Relaxed structures from a DFT study of Cl on O's site next to a vacancy of Al in Al2O3 (R-3c)

They can include metastable forms, forms that only their symmetry keeps from distorting, and reference structures, such as a clean host or a free molecule. Many lattices were held, and may come from another functional. Learned potentials proposed many of the starting structures, and made any amorphous part.

A supercell with the defect (75 Al, 1 Cl and 113 O atoms, charge +1, net moment 1 μB), relaxed in HSE06:
189
Lattice="4.7596 10.9917 -4.3321 7.1393 -9.6178 -4.3321 -11.8989 -1.374 -4.3321" pbc="T T T"
Al 0.01 0.005 -11.066
Al 0.01 -2.753 -10.587
Al -2.38 1.376 -10.587
Al 2.404 1.364 -10.584
O -3.112 -5.38 -9.766
O -0.916 -4.13 -9.761
O -3.11 -2.865 -9.756
O 1.659 -2.852 -9.75
O 6.265 0.011 -9.771
O -0.924 4.109 -9.755
O -0.732 -1.26 -9.736
O 4.05 -1.262 -9.747
O -3.299 -0.003 -9.73
O 1.454 0 -9.737
O -0.741 1.251 -9.714
O 4.024 1.254 -9.698
O -3.115 2.849 -9.727
O 1.658 2.844 -9.742
O -3.117 5.376 -9.747
Al -2.386 -1.386 -8.958
Al -4.758 -5.497 -8.923
Al 0.009 -5.536 -8.916
Al 2.392 -1.37 -8.911
Al 7.14 -1.358 -8.921
Al 0.016 2.749 -8.913
Al -4.776 2.767 -8.9
Al 4.752 2.753 -8.882
Al -2.418 6.856 -8.907
Al -2.36 -4.168 -8.464
Al -4.754 -8.252 -8.411
Al 2.379 -4.116 -8.433
Al -4.765 -0.008 -8.41
Al 0 -0.009 -8.414
Al 4.761 0.014 -8.422
Al 9.512 0.02 -8.405
Al -2.384 4.139 -8.444
Al 2.383 4.109 -8.427
Al -4.76 8.257 -8.415
O -3.832 -9.62 -7.573
O -6.402 -8.362 -7.561
O -1.616 -8.374 -7.58
O -4.016 -6.774 -7.581
O 0.746 -6.75 -7.567
O -6.216 -5.506 -7.594
O -1.451 -5.505 -7.581
O 3.324 -5.468 -7.578
O -4.021 -4.271 -7.616
O 0.741 -4.243 -7.589
O 5.497 -4.205 -7.582
O -6.429 -2.659 -7.62
O -1.615 -2.679 -7.628
O 3.104 -2.629 -7.589
O 7.879 -2.619 -7.601
O -3.835 -1.411 -7.554
O 0.912 -1.376 -7.574
O 5.687 -1.359 -7.59
O 10.439 -1.363 -7.593
O -6.408 -0.137 -7.566
O 3.101 -0.113 -7.575
O 7.874 -0.107 -7.577
O 0.707 1.48 -7.557
O 5.49 1.488 -7.56
O 10.25 1.49 -7.573
O 8.066 2.747 -7.565
O -6.205 2.758 -7.622
O -1.43 2.795 -7.595
O 3.297 2.75 -7.565
O -4.012 3.983 -7.566
O 0.737 4.005 -7.577
O 5.485 4.018 -7.551
O -6.407 5.613 -7.585
O -1.648 5.604 -7.587
O 3.109 5.607 -7.585
O -3.836 6.865 -7.586
O 0.926 6.85 -7.587
O -6.411 8.135 -7.576
O -1.628 8.115 -7.589
O -4.022 9.717 -7.564
O -1.701 -0.131 -7.508
O -3.994 1.417 -7.499
Al -2.349 -6.901 -6.756
Al -4.784 -2.834 -6.833
Al 0.048 -2.782 -6.75
Al 4.755 -2.727 -6.753
Al 9.527 -2.749 -6.76
Al -2.309 1.481 -6.823
Al -7.143 -6.872 -6.749
Al 2.382 -6.797 -6.693
Al -7.126 1.405 -6.709
Al 2.381 1.373 -6.735
Al 7.137 1.376 -6.732
Al -4.757 5.483 -6.741
Al -0.003 5.48 -6.731
Al 4.759 5.5 -6.733
Al -2.352 9.626 -6.732
Al -2.331 -1.588 -6.37
Al 2.325 -9.484 -6.277
Al -4.743 -5.554 -6.281
Al 0 -5.513 -6.268
Al -7.213 -1.352 -6.303
Al 2.375 -1.361 -6.261
Al 7.139 -1.376 -6.273
Al -9.51 2.75 -6.257
Al -2.373 6.87 -6.259
Al 2.383 6.861 -6.262
Al 7.132 6.873 -6.26
Al 4.772 -5.463 -6.227
Al -4.785 2.724 -6.22
Al 0.017 2.754 -6.248
Al 4.761 2.754 -6.24
O -3.304 -2.858 -5.467
O -5.576 -1.741 -5.462
O -5.769 1.478 -5.461
O 1.644 8.377 -5.471
O 4.025 -9.749 -5.429
O 6.4 -8.126 -5.418
O -0.923 -6.872 -5.405
O -3.108 -5.633 -5.418
O 1.646 -5.577 -5.405
O 6.423 -5.601 -5.404
O -5.515 -4.071 -5.44
O -0.721 -4.015 -5.426
O 4.023 -3.99 -5.413
O -8.065 -2.753 -5.425
O 1.447 -2.733 -5.414
O 6.217 -2.746 -5.429
O -10.234 -1.473 -5.41
O -0.778 -1.498 -5.417
O 4.023 -1.479 -5.431
O -7.859 0.093 -5.41
O 1.625 0.116 -5.413
O 6.422 0.108 -5.408
O -1.021 1.334 -5.415
O -10.441 1.371 -5.413
O 3.831 1.373 -5.41
O -3.112 2.546 -5.374
O 1.64 2.633 -5.403
O 6.421 2.632 -5.389
O -7.907 2.661 -5.427
O -0.735 4.222 -5.413
O 4.025 4.241 -5.416
O -5.475 4.251 -5.419
O -3.293 5.491 -5.425
O 1.455 5.494 -5.42
O 6.214 5.512 -5.415
O -0.721 6.756 -5.422
O 4.027 6.77 -5.419
O 6.408 8.365 -5.418
O 3.86 9.64 -5.412
O 1.638 -8.077 -5.347
O 3.855 -6.799 -5.337
Cl -3.935 -0.318 -4.855
Al 4.746 -8.231 -4.573
Al -2.355 -4.172 -4.579
Al 2.372 -4.11 -4.566
Al -9.483 0.023 -4.553
Al -0.032 -0.003 -4.577
Al 4.759 -0.005 -4.594
Al 2.385 4.125 -4.565
Al -2.376 4.153 -4.557
Al 4.766 8.246 -4.565
Al -4.789 -2.904 -4.151
Al 2.376 -6.858 -4.06
Al -0.005 -2.754 -4.093
Al 4.745 -2.762 -4.112
Al -6.984 1.296 -4.092
Al 2.371 1.379 -4.088
Al 0.008 5.51 -4.088
Al 4.758 5.5 -4.094
Al -2.397 1.507 -3.908
O -3.903 -1.272 -3.482
O -1.649 -2.859 -3.253
O 3.097 -2.856 -3.254
O 0.7 -1.25 -3.251
O -1.501 0.016 -3.277
O 3.28 -0.009 -3.26
O 0.704 1.272 -3.253
O 3.108 5.393 -3.268
O 3.099 -5.371 -3.229
O 0.915 -4.114 -3.248
O -1.609 2.934 -3.217
O 3.111 2.857 -3.249
O 0.93 4.134 -3.248
O -6.222 -0.004 -3.129
O -3.93 1.381 -3.013
Al 2.361 -1.382 -2.408
Al 0.03 2.776 -2.381
Al -2.278 -1.371 -2.347
Al 0.036 0.033 -1.909

A supercell with the defect (75 Al, 1 Cl and 113 O atoms, charge +1, net moment 3 μB), relaxed in HSE06:
189
Lattice="4.7596 10.9917 -4.3321 7.1393 -9.6178 -4.3321 -11.8989 -1.374 -4.3321" pbc="T T T"
O -1.589 -0.012 -11.716
Al 0.04 -0.03 -11.02
Al -2.295 1.354 -10.682
Al 0.016 -2.768 -10.564
Al 2.365 1.382 -10.584
O 6.22 0.032 -9.752
O 4.022 1.261 -9.754
O -3.114 2.834 -9.754
O -3.114 -5.399 -9.746
O -0.924 -4.139 -9.739
O -3.098 -2.867 -9.743
O 1.667 -2.867 -9.741
O -0.682 -1.31 -9.673
O 4.04 -1.261 -9.745
O -3.314 -0.004 -9.733
O 1.478 -0.006 -9.735
O -0.699 1.249 -9.698
O 1.647 2.865 -9.738
O -0.919 4.142 -9.701
O -3.112 5.376 -9.745
Al -4.76 -5.515 -8.89
Al -0.007 -5.499 -8.916
Al -2.366 -1.368 -8.906
Al 2.387 -1.374 -8.897
Al 7.155 -1.34 -8.905
Al -4.744 2.74 -8.912
Al -0.006 2.744 -8.895
Al 4.721 2.752 -8.903
Al -2.377 6.86 -8.904
Al -2.385 -4.12 -8.411
Al 2.375 -4.106 -8.438
Al -4.737 -0.006 -8.403
Al 0.003 0 -8.4
Al 4.757 0.006 -8.421
Al -2.373 4.114 -8.423
Al 2.366 4.125 -8.419
Al -4.757 8.228 -8.423
Al -4.856 -8.253 -8.339
Al 9.625 -0.014 -8.266
O -3.841 -9.627 -7.565
O -1.67 -8.357 -7.585
O -4.041 -6.76 -7.575
O 0.691 -6.753 -7.608
O -6.219 -5.495 -7.571
O -1.471 -5.498 -7.578
O 3.301 -5.476 -7.615
O -4.032 -4.236 -7.574
O 0.726 -4.237 -7.584
O 5.495 -4.221 -7.589
O -6.409 -2.638 -7.574
O -1.656 -2.643 -7.562
O 3.117 -2.632 -7.584
O 7.886 -2.625 -7.585
O -3.834 -1.382 -7.566
O 0.937 -1.373 -7.561
O 5.7 -1.362 -7.584
O 10.475 -1.427 -7.556
O -6.406 -0.117 -7.584
O -1.651 -0.118 -7.56
O 3.116 -0.112 -7.577
O 7.891 -0.102 -7.584
O -4.033 1.482 -7.568
O 0.733 1.486 -7.558
O 5.48 1.48 -7.576
O -6.216 2.736 -7.589
O -1.455 2.75 -7.563
O 3.297 2.747 -7.581
O -4.025 4.001 -7.582
O 0.731 4.014 -7.564
O 5.466 4.014 -7.584
O -6.396 5.589 -7.58
O -1.648 5.614 -7.572
O 3.101 5.606 -7.575
O -3.828 6.867 -7.583
O 0.929 6.892 -7.56
O -6.394 8.103 -7.571
O -1.649 8.14 -7.576
O -4.047 9.721 -7.585
O -6.392 -8.32 -7.476
O 7.937 2.758 -7.496
Al 2.321 -6.829 -6.825
Al -7.145 1.367 -6.755
Al -7.142 -6.887 -6.725
Al -2.398 -6.872 -6.737
Al -4.758 -2.755 -6.733
Al 9.528 -2.775 -6.72
Al 0.003 -2.747 -6.748
Al 4.763 -2.725 -6.741
Al 7.1 1.302 -6.676
Al -2.376 1.376 -6.744
Al 2.381 1.371 -6.737
Al -4.746 5.49 -6.747
Al 0.001 5.501 -6.741
Al 4.752 5.5 -6.733
Al -2.424 9.596 -6.741
Al 2.206 -9.569 -6.354
Al -0.037 -5.488 -6.272
Al 4.805 -5.435 -6.298
Al -7.142 -1.377 -6.254
Al -2.377 -1.379 -6.258
Al 2.386 -1.375 -6.258
Al -9.525 2.741 -6.266
Al -4.764 2.748 -6.268
Al 0.004 2.75 -6.253
Al 4.751 2.747 -6.259
Al -2.369 6.87 -6.259
Al 7.141 6.854 -6.255
Al -4.772 -5.499 -6.244
Al 7.154 -1.403 -6.249
Al 2.381 6.864 -6.246
O 3.683 -6.685 -5.455
O 1.581 -8.088 -5.447
O -0.938 -6.86 -5.416
O -3.118 -5.604 -5.407
O 1.652 -5.586 -5.429
O 6.4 -5.624 -5.413
O -5.485 -4.002 -5.404
O -0.729 -4.01 -5.416
O 4.036 -4.005 -5.423
O -8.057 -2.756 -5.415
O 1.462 -2.75 -5.414
O 6.223 -2.762 -5.416
O -3.302 -2.738 -5.389
O -10.241 -1.509 -5.42
O -5.487 -1.482 -5.406
O -0.727 -1.485 -5.402
O 4.038 -1.489 -5.415
O -7.888 0.107 -5.422
O -3.106 0.111 -5.404
O 1.662 0.108 -5.415
O 6.411 0.084 -5.406
O -10.476 1.335 -5.418
O -5.701 1.376 -5.428
O -0.928 1.375 -5.396
O 3.84 1.372 -5.411
O -7.887 2.628 -5.422
O -3.11 2.633 -5.412
O 1.653 2.637 -5.409
O 6.409 2.629 -5.424
O -5.49 4.229 -5.42
O -0.727 4.238 -5.402
O 4.029 4.232 -5.415
O -3.296 5.501 -5.426
O 1.459 5.508 -5.406
O 6.213 5.486 -5.418
O -0.714 6.778 -5.412
O 4.028 6.759 -5.411
O 6.414 8.344 -5.42
O 1.671 8.446 -5.415
O 3.824 9.622 -5.4
Cl 4.118 -9.114 -5.186
Al -2.383 -4.131 -4.575
Al 2.394 -4.106 -4.566
Al -9.544 -0.018 -4.559
Al -4.767 0.014 -4.621
Al 0.014 0.004 -4.596
Al 4.76 -0.006 -4.565
Al -2.39 4.129 -4.599
Al 2.383 4.121 -4.577
Al 4.783 8.222 -4.557
Al 2.32 -6.846 -4.1
Al 0.02 -2.764 -4.112
Al 4.774 -2.752 -4.085
Al -4.763 -2.738 -4.082
Al -7.184 1.373 -4.122
Al -2.392 1.373 -4.098
Al 2.386 1.368 -4.097
Al 0.006 5.517 -4.101
Al 4.767 5.483 -4.088
O 3.094 -5.392 -3.254
O 0.924 -4.128 -3.252
O -1.627 -2.89 -3.26
O 3.116 -2.869 -3.253
O 0.734 -1.278 -3.252
O -6.267 -0.009 -3.282
O 3.305 -0.008 -3.25
O 0.726 1.249 -3.274
O -4.084 1.291 -3.284
O 0.922 4.131 -3.254
O -4.024 -1.219 -3.206
O -1.477 -0.006 -3.207
O -1.671 2.845 -3.211
O 3.098 2.854 -3.248
O 3.111 5.37 -3.248
Al -2.339 -1.461 -2.466
Al 2.403 -1.391 -2.407
Al 0.014 2.769 -2.448
Al 0.041 -0.075 -1.963
O -0.511 1.482 -1.1
